Relaxed structures: C2/c Y2MoO6(100) on P21/m ZrSe3(001)

1 cell of Y2MoO6(100) on 3 of ZrSe3(001), with [001] along [100]; the film is strained by +2.8% and +1.6% in the plane and −1.3% along its normal. The learned potential PET-MAD placed the film on the substrate, for up to three pairs of terminations. DFT then relaxed up to 6 Å on each side of the interface, with the rest of the substrate held and the rest of the film rigid, and the same atoms of each slab alone.

The interface (12 Mo, 72 O, 54 Se, 24 Y and 18 Zr atoms), relaxed in r2SCAN+rVV10:
180
Lattice="0 5.4177 0 -11.283 0 0 0 0 64" pbc="T T F"
Se -10.341 5.232 6.946
Se -6.58 5.232 6.946
Se -2.819 5.232 6.946
Se -10.35 2.155 6.971
Se -6.589 2.155 6.971
Se -2.828 2.155 6.971
Zr -8.465 0.978 8.592
Zr -4.704 0.978 8.592
Zr -0.943 0.978 8.592
Se -8.462 3.69 9.579
Se -4.701 3.69 9.579
Se -0.94 3.69 9.579
Se -10.344 0.977 10.574
Se -6.583 0.977 10.574
Se -2.822 0.977 10.574
Zr -10.343 3.688 11.56
Zr -6.582 3.688 11.56
Zr -2.821 3.688 11.56
Se -8.462 2.49 13.165
Se -4.701 2.49 13.165
Se -0.94 2.49 13.165
Se -8.462 4.844 13.222
Se -4.701 4.844 13.222
Se -0.94 4.844 13.222
Se -10.343 1.056 16.401
Se -6.582 1.056 16.401
Se -2.821 1.056 16.401
Se -10.343 3.41 16.459
Se -6.582 3.41 16.459
Se -2.821 3.41 16.459
Zr -8.462 2.211 18.063
Zr -4.701 2.211 18.063
Zr -0.94 2.211 18.063
Se -8.462 4.924 19.035
Se -4.701 4.924 19.035
Se -0.94 4.924 19.035
Se -10.343 2.209 20.052
Se -6.582 2.209 20.052
Se -2.821 2.209 20.052
Zr -10.343 4.922 21.024
Zr -6.582 4.922 21.024
Zr -2.821 4.922 21.024
Se -8.462 3.724 22.628
Se -4.701 3.724 22.628
Se -0.94 3.724 22.628
Se -8.462 0.66 22.686
Se -4.701 0.66 22.686
Se -0.94 0.66 22.686
Se -10.343 2.29 25.865
Se -6.582 2.29 25.865
Se -2.821 2.29 25.865
Se -10.343 4.644 25.923
Se -6.582 4.644 25.923
Se -2.821 4.644 25.923
Zr -8.462 3.445 27.527
Zr -4.701 3.445 27.527
Zr -0.94 3.445 27.527
Se -8.474 0.749 28.476
Se -4.686 0.719 28.483
Se -0.942 0.753 28.527
Se -10.348 3.442 29.519
Se -6.582 3.446 29.496
Se -2.813 3.451 29.52
Zr -10.307 0.742 30.493
Zr -6.59 0.734 30.455
Zr -2.849 0.751 30.494
Se -4.74 2.026 31.901
Se -8.444 4.921 31.958
Se -0.94 4.906 32.065
Se -8.454 1.841 32.163
Se -4.678 5.116 32.268
Se -0.94 1.836 32.367
O -9.741 0.073 34.629
O -6.517 1.095 34.554
O -7.607 3.797 34.593
O -4.411 2.819 34.664
Y -11.224 1.476 35.73
Mo -5.492 1.825 35.691
Mo -8.674 4.524 35.696
Y -2.944 4.192 35.759
O -4.55 0.403 36.406
O -9.608 3.09 36.4
O -1.596 0.299 36.568
O -1.277 3.004 36.569
O -6.619 2.571 36.923
O -7.54 5.29 36.917
O -10.129 0.438 37.185
O -4.021 3.172 37.219
Y -2.659 1.636 38.122
Y -8.546 1.666 38.112
Y -0.218 4.345 38.121
Y -5.629 4.383 38.114
O -4.081 0.244 39.212
O -10.089 2.954 39.215
O -6.691 0.77 39.334
O -7.481 3.487 39.325
O -1.23 0.348 39.494
O -1.655 3.056 39.498
O -9.53 0.141 39.76
O -4.653 2.84 39.764
Mo -5.481 1.42 40.479
Mo -8.682 4.144 40.473
Y -0.146 1.839 40.693
Y -2.742 4.552 40.691
O -4.764 0.195 41.636
O -9.357 2.912 41.631
O -6.49 2.249 41.718
O -7.677 4.97 41.712
O -10.448 0.289 42.239
O -2.038 0.951 42.156
O -3.755 3.011 42.238
O -0.844 3.656 42.157
Y -8.381 1.362 43.182
Y -5.785 4.067 43.178
Mo -3.046 1.78 43.391
Mo -11.127 4.478 43.403
O -3.887 0.387 44.171
O -10.267 3.073 44.158
O -6.862 0.139 44.347
O -7.3 2.844 44.349
O -9.717 0.271 44.645
O -1.849 2.411 44.555
O -4.449 2.989 44.65
O -1.047 5.134 44.554
Y -11.193 1.536 45.755
Y -5.87 1.543 45.761
Y -8.296 4.249 45.757
Y -2.98 4.258 45.758
O -4.456 0.097 46.868
O -9.724 2.804 46.864
O -1.841 0.663 46.965
O -1.04 3.384 46.962
O -7.307 0.235 47.17
O -6.87 2.948 47.169
O -10.283 5.406 47.346
O -3.906 2.715 47.356
Mo -3.04 1.319 48.117
Mo -11.122 4.013 48.123
Y -8.384 1.727 48.336
Y -5.788 4.432 48.337
O -3.716 0.087 49.275
O -10.406 2.788 49.28
O -2.035 2.144 49.357
O -0.849 4.841 49.362
O -6.485 0.83 49.801
O -7.679 3.543 49.8
O -9.397 0.186 49.883
O -4.807 2.881 49.883
Y -0.144 1.242 50.822
Y -2.739 3.954 50.827
Mo -5.485 1.653 51.048
Mo -8.688 4.372 51.036
O -4.625 0.248 51.802
O -9.528 2.979 51.815
O -1.644 0.022 52.014
O -1.237 2.733 52.011
O -6.692 2.297 52.205
O -7.477 5.014 52.19
O -10.084 0.157 52.31
O -4.085 2.85 52.303
Y -8.516 1.401 53.442
Y -2.679 1.427 53.384
Y -5.649 4.107 53.438
Y -0.2 4.137 53.383
O -10.13 2.604 54.306
O -4.033 5.309 54.301
O -6.618 0.479 54.696
O -7.544 3.192 54.698
O -1.28 0.041 54.936
O -1.597 2.75 54.937
O -4.547 2.648 55.135
O -9.609 5.362 55.138
Y -11.196 1.571 55.727
Y -2.965 4.277 55.723
Mo -5.472 1.24 55.918
Mo -8.689 3.953 55.922
O -4.359 0.246 56.916
O -9.803 2.961 56.921
O -6.454 2.002 57.056
O -7.706 4.712 57.06

The strained slab of C2/c Y2MoO6(100) alone (12 Mo, 72 O and 24 Y atoms), relaxed in r2SCAN+rVV10:
108
Lattice="0 5.4177 0 -11.283 0 0 0 0 35.84" pbc="T T F"
O -6.479 1.097 6.636
O -7.689 3.806 6.639
O -9.805 0.118 6.792
O -4.367 2.829 6.79
Mo -5.484 1.834 7.78
Mo -8.685 4.543 7.782
Y -11.198 1.496 7.97
Y -2.969 4.205 7.968
O -4.56 0.418 8.55
O -9.607 3.127 8.554
O -1.598 0.314 8.749
O -1.288 3.022 8.749
O -6.622 2.598 9.003
O -7.548 5.31 9.003
O -10.136 0.475 9.407
O -4.034 3.182 9.404
Y -5.654 4.399 10.249
Y -2.674 1.643 10.299
Y -8.518 1.692 10.256
Y -0.215 4.352 10.301
O -4.091 0.236 11.37
O -10.08 2.956 11.377
O -6.691 0.784 11.479
O -7.476 3.501 11.472
O -1.238 0.35 11.666
O -1.651 3.057 11.666
O -9.53 0.142 11.939
O -4.646 2.833 11.933
Mo -5.481 1.42 12.642
Mo -8.682 4.144 12.636
Y -0.146 1.839 12.855
Y -2.742 4.552 12.854
O -4.764 0.195 13.799
O -9.357 2.912 13.794
O -6.49 2.248 13.881
O -7.677 4.969 13.875
O -2.038 0.951 14.318
O -0.844 3.655 14.32
O -10.448 0.288 14.401
O -3.755 3.011 14.401
Y -8.381 1.362 15.345
Y -5.785 4.067 15.341
Mo -3.046 1.78 15.554
Mo -11.127 4.478 15.566
O -3.887 0.387 16.334
O -10.267 3.073 16.321
O -6.862 0.138 16.509
O -7.3 2.843 16.511
O -1.849 2.411 16.718
O -1.047 5.134 16.716
O -9.717 0.271 16.808
O -4.449 2.989 16.813
Y -11.193 1.536 17.918
Y -5.87 1.543 17.924
Y -8.296 4.249 17.92
Y -2.98 4.258 17.921
O -4.456 0.096 19.031
O -9.724 2.804 19.027
O -1.841 0.663 19.128
O -1.04 3.384 19.125
O -7.307 0.235 19.332
O -6.87 2.948 19.332
O -3.906 2.715 19.519
O -10.283 5.406 19.509
Mo -3.04 1.319 20.28
Mo -11.122 4.012 20.286
Y -8.384 1.726 20.498
Y -5.788 4.431 20.5
O -3.716 0.086 21.438
O -10.406 2.787 21.443
O -2.035 2.144 21.519
O -0.849 4.841 21.525
O -9.397 0.186 22.045
O -6.485 0.83 21.964
O -4.807 2.881 22.045
O -7.679 3.543 21.963
Y -0.144 1.242 22.985
Y -2.739 3.954 22.989
Mo -5.485 1.652 23.21
Mo -8.688 4.372 23.198
O -4.625 0.248 23.965
O -9.528 2.979 23.978
O -1.644 0.022 24.177
O -1.237 2.733 24.174
O -6.692 2.297 24.368
O -7.477 5.014 24.353
O -10.084 0.157 24.473
O -4.085 2.85 24.466
Y -2.679 1.427 25.546
Y -0.2 4.136 25.546
Y -8.516 1.401 25.605
Y -5.649 4.107 25.601
O -10.13 2.604 26.468
O -4.033 5.309 26.464
O -6.618 0.479 26.858
O -7.544 3.191 26.861
O -1.28 0.041 27.099
O -1.597 2.75 27.099
O -4.547 2.647 27.298
O -9.609 5.362 27.301
Y -11.196 1.57 27.89
Y -2.965 4.276 27.886
Mo -5.472 1.24 28.081
Mo -8.689 3.953 28.084
O -4.359 0.246 29.078
O -9.803 2.96 29.083
O -6.454 2.001 29.219
O -7.706 4.712 29.222
